Relaxed crystal structures

Li2HfO3 (C2/m), relaxed in r2SCAN:
{"group": "C2/m", "cell": {"a": 5.377, "b": 9.238, "c": 5.228, "beta": 110.59}, "sites": [["Hf", "4g", 0, 0.1679, 0], ["Li", "2b", 0, 0.5, 0], ["Li", "2c", 0, 0, 0.5], ["Li", "4h", 0, 0.3463, 0.5], ["O", "4i", 0.2268, 0, 0.2398], ["O", "8j", 0.2551, 0.3248, 0.232]]}

Li2WO4 (Fd-3m), relaxed in PBE:
{"group": "Fd-3m", "origin": 2, "cell": {"a": 8.552}, "sites": [["W", "8a", 0.125, 0.125, 0.125], ["Li", "16d", 0.5, 0.5, 0.5], ["O", "32e", 0.2463, 0.2463, 0.2463]]}
